Relaxed structures: Pnma AlO2H(100) on Fd-3m Si(100)

6 cells of AlO2H(100) on 5 of Si(100), with [010] along [001]; the film is strained by +3.8% and −4.2% in the plane and +0.6% along its normal. The learned potential PET-MAD placed the film on the substrate, for up to three pairs of terminations. DFT then relaxed up to 6 Å on each side of the interface, with the rest of the substrate held and the rest of the film rigid, and the same atoms of each slab alone.

The interface (48 Al, 58 H, 96 O and 85 Si atoms), relaxed in r2SCAN+rVV10:
287
Lattice="3.8403 3.8403 0 -11.5209 7.6806 0 0 0 56" pbc="T T F"
H -1.918 1.659 6.577
H -5.758 5.5 6.577
H -1.917 5.5 6.577
H -9.598 9.34 6.577
H -5.758 9.34 6.577
H -1.926 3.691 7.727
H 1.915 3.691 7.727
H -9.606 7.531 7.727
H -5.766 7.531 7.727
H -1.926 7.531 7.727
Si -1.921 2.223 7.951
Si 1.92 2.223 7.951
Si -5.761 6.063 7.951
Si -1.921 6.063 7.951
Si -5.761 9.904 7.951
Si -0.001 1.895 9.242
Si -7.682 5.736 9.242
Si -3.842 5.736 9.242
Si -0.001 5.736 9.242
Si -7.682 9.576 9.242
Si -3.84 3.818 10.599
Si 0 3.818 10.599
Si -7.68 7.658 10.599
Si -3.84 7.658 10.599
Si -7.68 11.498 10.599
Si -5.761 3.842 11.955
Si -1.921 3.842 11.955
Si 1.92 3.842 11.955
Si -9.601 7.683 11.955
Si -5.761 7.683 11.955
Si -1.92 1.92 13.309
Si 1.92 1.92 13.309
Si -5.76 5.76 13.309
Si -1.92 5.76 13.309
Si -5.76 9.601 13.309
Si 0 1.92 14.667
Si -7.681 5.76 14.667
Si -3.84 5.76 14.667
Si 0 5.76 14.667
Si -7.681 9.601 14.667
Si 0 0 16.025
Si -3.84 3.84 16.025
Si 0 3.84 16.025
Si -7.681 7.681 16.025
Si -3.84 7.681 16.025
Si -5.76 3.84 17.383
Si -1.92 3.84 17.383
Si 1.92 3.84 17.383
Si -9.601 7.681 17.383
Si -5.76 7.681 17.383
Si -1.92 1.92 18.74
Si 1.92 1.92 18.74
Si -5.76 5.76 18.74
Si -1.92 5.76 18.74
Si -5.76 9.601 18.74
Si 0 1.92 20.098
Si -7.681 5.76 20.098
Si -3.84 5.76 20.098
Si 0 5.76 20.098
Si -7.681 9.601 20.098
Si 0 0 21.456
Si -3.84 3.84 21.456
Si 0 3.84 21.456
Si -7.681 7.681 21.456
Si -3.84 7.681 21.456
Si -5.76 3.84 22.814
Si -1.92 3.84 22.814
Si 1.92 3.84 22.814
Si -9.601 7.681 22.814
Si -5.76 7.681 22.814
Si -1.92 1.92 24.171
Si 1.92 1.92 24.171
Si -5.76 5.76 24.171
Si -1.92 5.76 24.171
Si -5.76 9.601 24.171
Si -3.834 5.766 25.45
Si -7.684 9.638 25.501
Si -0.003 1.882 25.554
Si 0.005 5.742 25.59
Si -7.679 5.778 25.566
Si -3.859 7.615 26.843
Si -3.807 3.928 26.852
Si -7.644 7.772 26.876
Si -0.025 3.758 26.96
Si 3.802 3.806 26.954
Si -1.909 7.668 28.131
Si -9.556 7.668 28.209
Si -1.959 3.93 28.333
Si -5.717 7.755 28.285
Si 1.886 3.767 28.425
Si -6.508 5.742 29.266
Si -2.811 1.958 29.403
Si -5.025 9.646 29.518
Si 1.169 1.766 29.55
Si -1.379 5.902 29.565
H -8.587 8.014 30.915
H -6.583 10.056 30.943
H -0.214 3.232 31.067
H -5.303 4.662 31.099
O -5.953 5.399 31.098
H -3.338 6.677 31.07
O -9.183 8.729 31.211
O -2.552 1.951 31.259
O -4.049 7.298 31.322
O -7.298 10.621 31.339
O -0.794 3.923 31.441
H -1.865 1.307 31.612
Al -0.482 5.575 32.214
Al -10.683 8.23 32.334
Al -3.692 8.833 32.283
Al -2.302 3.653 32.395
Al -5.511 6.907 32.361
Al -8.711 10.144 32.377
O -4.059 3.48 32.675
O -7.259 6.716 32.74
O 1.071 2.26 32.831
O 2.898 4.25 32.777
O -2.171 5.387 32.809
O -5.376 8.625 32.837
O 0.385 4.825 33.731
O -4.713 6.036 33.71
O -9.831 7.375 33.714
O -2.781 7.992 33.662
O -7.916 9.288 33.748
O -1.538 2.871 33.807
Al 0.216 3.078 34.223
Al -4.882 4.298 34.173
Al -2.972 6.249 34.193
Al -8.085 7.535 34.196
Al -6.174 9.472 34.222
Al 2.114 4.989 34.275
H -0.604 5.785 34.747
H -2.51 3.875 34.833
H -7.631 5.164 34.8
H -5.719 7.074 34.839
H -10.824 8.37 34.829
H -8.924 10.274 34.835
O 0.02 1.345 35.112
O 1.938 3.27 35.115
O -3.198 4.532 35.096
O -8.293 5.833 35.091
O -1.26 6.462 35.069
O -6.389 7.741 35.105
O -2.176 1.621 36.136
O -0.256 3.541 36.136
O -5.377 4.821 36.136
O -3.456 6.741 36.136
O -8.577 8.021 36.136
O -6.657 9.941 36.136
H -2.82 2.298 36.46
H -0.9 4.218 36.46
H -6.02 5.498 36.46
H -4.1 7.418 36.46
H -9.22 8.698 36.46
H -7.3 10.619 36.46
Al -0.445 1.817 36.985
Al 1.476 3.737 36.985
Al -3.645 5.017 36.985
Al -8.765 6.297 36.985
Al -1.725 6.937 36.985
Al -6.845 8.217 36.985
O 1.304 1.99 37.485
O -3.817 3.271 37.485
O 3.224 3.911 37.485
O -1.897 5.191 37.485
O -7.017 6.471 37.485
O -5.097 8.391 37.485
O -1.25 2.631 38.47
O 0.67 4.551 38.47
O -4.45 5.832 38.47
O -9.571 7.112 38.47
O -2.53 7.752 38.47
O -7.651 9.032 38.47
Al -3 2.459 38.964
Al -1.08 4.379 38.964
Al -6.2 5.659 38.964
Al -4.28 7.579 38.964
Al -9.4 8.859 38.964
Al -7.48 10.78 38.964
H -0.26 1.664 39.492
H 1.66 3.584 39.492
H -3.461 4.864 39.492
H -8.581 6.144 39.492
H -1.541 6.784 39.492
H -6.661 8.065 39.492
O 0.383 0.984 39.814
O 2.303 2.904 39.814
O -2.817 4.184 39.814
O -7.937 5.464 39.814
O -0.897 6.104 39.814
O -6.017 7.385 39.814
O -2.535 1.992 40.85
O -0.615 3.912 40.85
O -5.735 5.192 40.85
O -3.815 7.112 40.85
O -8.935 8.393 40.85
O -7.015 10.313 40.85
H -1.891 1.315 41.177
H 0.029 3.235 41.177
H -5.092 4.515 41.177
H -3.171 6.435 41.177
H -8.292 7.715 41.177
H -6.372 9.635 41.177
Al -2.347 3.715 41.702
Al -7.467 4.995 41.702
Al -0.427 5.635 41.702
Al -5.547 6.915 41.702
Al -10.667 8.195 41.702
Al -8.747 10.116 41.702
O 1.027 2.259 42.202
O -4.093 3.539 42.202
O 2.947 4.179 42.202
O -2.173 5.46 42.202
O -7.293 6.74 42.202
O -5.373 8.66 42.202
O -1.537 2.907 43.185
O 0.384 4.827 43.185
O -4.737 6.107 43.185
O -9.857 7.387 43.185
O -2.817 8.027 43.185
O -7.937 9.307 43.185
Al -1.707 1.158 43.679
Al 0.213 3.078 43.679
Al -4.908 4.358 43.679
Al -2.988 6.279 43.679
Al -8.108 7.559 43.679
Al -6.188 9.479 43.679
H 0.676 0.675 44.209
H 2.596 2.595 44.209
H -2.524 3.875 44.209
H -7.644 5.155 44.209
H -0.604 5.795 44.209
H -5.724 7.076 44.209
O 0.029 1.352 44.53
O 1.95 3.272 44.53
O -3.171 4.552 44.53
O -8.291 5.832 44.53
O -1.251 6.472 44.53
O -6.371 7.752 44.53
O -2.171 1.621 45.576
O -0.25 3.541 45.576
O -5.371 4.821 45.576
O -3.451 6.741 45.576
O -8.571 8.021 45.576
O -6.651 9.941 45.576
H -2.839 2.289 45.868
H -0.919 4.209 45.868
H -6.04 5.489 45.868
H -4.119 7.409 45.868
H -9.24 8.689 45.868
H -7.32 10.61 45.868
Al -0.449 1.821 46.442
Al 1.471 3.741 46.442
Al -3.649 5.021 46.442
Al -8.77 6.301 46.442
Al -1.729 6.941 46.442
Al -6.849 8.221 46.442
O 1.308 1.985 46.893
O -3.813 3.265 46.893
O 3.228 3.905 46.893
O -1.892 5.186 46.893
O -7.013 6.466 46.893
O -5.093 8.386 46.893
O -1.232 2.603 47.924
O 0.688 4.523 47.924
O -4.432 5.803 47.924
O -9.553 7.083 47.924
O -2.512 7.723 47.924
O -7.633 9.003 47.924
Al -3.017 2.469 48.312
Al -1.097 4.389 48.312
Al -6.217 5.669 48.312
Al -4.297 7.589 48.312
Al -9.418 8.869 48.312
Al -7.497 10.789 48.312
O 0.61 0.761 49.335
O 2.53 2.681 49.335
O -2.591 3.961 49.335
O -7.711 5.241 49.335
O -0.67 5.881 49.335
O -5.791 7.162 49.335
H -0.068 1.445 49.404
H 1.852 3.365 49.404
H -3.268 4.645 49.404
H -8.389 5.925 49.404
H -1.348 6.565 49.404
H -6.469 7.845 49.404

The strained slab of Pnma AlO2H(100) alone (48 Al, 48 H and 96 O atoms), relaxed in r2SCAN+rVV10:
192
Lattice="3.8403 3.8403 0 -11.5209 7.6806 0 0 0 32" pbc="T T F"
H -0.285 3.602 6.732
H -3.476 6.793 6.744
H -6.646 9.963 6.815
O -0.902 4.218 7.13
O -4.095 7.411 7.136
O -5.883 5.359 7.248
O -9.086 8.563 7.239
O -7.281 10.598 7.155
H -1.993 1.47 7.33
O -2.677 2.154 7.252
H -5.199 4.675 7.322
H -8.402 7.879 7.296
Al -2.299 3.696 8.233
Al -7.419 4.976 8.234
Al -0.379 5.616 8.233
Al -5.5 6.895 8.234
Al -10.616 8.179 8.235
Al -8.703 10.092 8.235
O 1.048 2.269 8.631
O -4.085 3.562 8.609
O -7.286 6.762 8.612
O 2.965 4.192 8.657
O -2.14 5.457 8.682
O -5.342 8.659 8.677
O -1.494 2.893 9.649
O 0.423 4.811 9.649
O -4.694 6.093 9.649
O -2.776 8.011 9.649
O -9.819 7.37 9.651
O -7.893 9.295 9.65
Al -1.666 1.143 10.12
Al 0.258 3.059 10.099
Al -4.865 4.341 10.109
Al -2.943 6.26 10.112
Al -8.066 7.543 10.109
Al -6.143 9.46 10.112
H -2.473 3.88 10.699
H -7.599 5.154 10.7
H -0.56 5.792 10.699
H -5.675 7.078 10.7
H -10.799 8.354 10.7
H -8.875 10.279 10.7
O 0.055 1.346 10.984
O 1.972 3.263 10.984
O -3.151 4.54 10.985
O -8.263 5.828 10.984
O -1.222 6.469 10.985
O -6.351 7.74 10.985
O -2.145 1.615 12.026
O -0.225 3.535 12.026
O -5.345 4.815 12.026
O -3.425 6.735 12.026
O -8.545 8.015 12.026
O -6.625 9.936 12.026
H -2.788 2.292 12.351
H -0.868 4.212 12.351
H -5.989 5.492 12.351
H -4.069 7.413 12.351
H -9.189 8.693 12.351
H -7.269 10.613 12.351
Al -0.413 1.811 12.876
Al 1.507 3.731 12.876
Al -3.613 5.011 12.876
Al -8.734 6.292 12.876
Al -1.693 6.932 12.876
Al -6.814 8.212 12.876
O 1.335 1.985 13.376
O -3.785 3.265 13.376
O 3.255 3.905 13.376
O -1.865 5.185 13.376
O -6.986 6.465 13.376
O -5.066 8.385 13.376
O -1.219 2.626 14.36
O 0.702 4.546 14.36
O -4.419 5.826 14.36
O -9.539 7.106 14.36
O -2.499 7.746 14.36
O -7.619 9.026 14.36
Al -2.969 2.453 14.855
Al -1.048 4.373 14.855
Al -6.169 5.653 14.855
Al -4.249 7.573 14.855
Al -9.369 8.854 14.855
Al -7.449 10.774 14.855
H -0.229 1.658 15.382
H 1.691 3.578 15.382
H -3.429 4.858 15.382
H -8.55 6.139 15.382
H -1.509 6.779 15.382
H -6.63 8.059 15.382
O 0.415 0.978 15.704
O 2.335 2.898 15.704
O -2.786 4.178 15.704
O -7.906 5.459 15.704
O -0.865 6.099 15.704
O -5.986 7.379 15.704
O -2.503 1.986 16.74
O -0.583 3.906 16.74
O -5.704 5.187 16.74
O -3.783 7.107 16.74
O -8.904 8.387 16.74
O -6.984 10.307 16.74
H -1.86 1.309 17.067
H 0.06 3.229 17.067
H -5.06 4.509 17.067
H -3.14 6.429 17.067
H -8.261 7.709 17.067
H -6.34 9.629 17.067
Al -2.315 3.709 17.593
Al -7.436 4.989 17.593
Al -0.395 5.629 17.593
Al -5.516 6.91 17.593
Al -10.636 8.19 17.593
Al -8.716 10.11 17.593
O 1.059 2.253 18.092
O -4.062 3.534 18.092
O 2.979 4.174 18.092
O -2.142 5.454 18.092
O -7.262 6.734 18.092
O -5.342 8.654 18.092
O -1.505 2.901 19.076
O 0.415 4.821 19.076
O -4.705 6.101 19.076
O -9.826 7.381 19.076
O -2.785 8.021 19.076
O -7.906 9.302 19.076
Al -1.676 1.152 19.57
Al 0.244 3.072 19.57
Al -4.876 4.353 19.57
Al -2.956 6.273 19.57
Al -8.076 7.553 19.57
Al -6.156 9.473 19.57
H -2.493 3.869 20.1
H -7.613 5.15 20.1
H -0.572 5.79 20.1
H -5.693 7.07 20.1
H -10.813 8.35 20.1
H -8.893 10.27 20.1
O 0.061 1.346 20.421
O 1.981 3.266 20.421
O -3.139 4.546 20.421
O -8.26 5.826 20.421
O -1.219 6.466 20.421
O -6.34 7.746 20.421
O -2.139 1.615 21.466
O -0.219 3.535 21.466
O -5.339 4.815 21.466
O -3.419 6.735 21.466
O -8.54 8.015 21.466
O -6.62 9.935 21.466
H -2.808 2.283 21.758
H -0.888 4.203 21.758
H -6.008 5.483 21.758
H -4.088 7.404 21.758
H -9.208 8.684 21.758
H -7.288 10.604 21.758
Al -0.417 1.815 22.333
Al 1.503 3.735 22.333
Al -3.618 5.015 22.333
Al -8.738 6.295 22.333
Al -1.698 6.935 22.333
Al -6.818 8.215 22.333
O 1.339 1.98 22.783
O -3.781 3.26 22.783
O 3.259 3.9 22.783
O -1.861 5.18 22.783
O -6.981 6.46 22.783
O -5.061 8.38 22.783
O -1.201 2.597 23.815
O 0.719 4.517 23.815
O -4.401 5.797 23.815
O -9.521 7.077 23.815
O -2.481 7.717 23.815
O -7.601 8.998 23.815
Al -2.986 2.463 24.203
Al -1.065 4.383 24.203
Al -6.186 5.663 24.203
Al -4.266 7.583 24.203
Al -9.386 8.863 24.203
Al -7.466 10.784 24.203
O 0.641 0.755 25.226
O 2.561 2.675 25.226
O -2.559 3.955 25.226
O -7.68 5.236 25.226
O -0.639 5.876 25.226
O -5.759 7.156 25.226
H -0.037 1.439 25.295
H 1.883 3.359 25.295
H -3.237 4.639 25.295
H -8.357 5.919 25.295
H -1.317 6.559 25.295
H -6.437 7.839 25.295
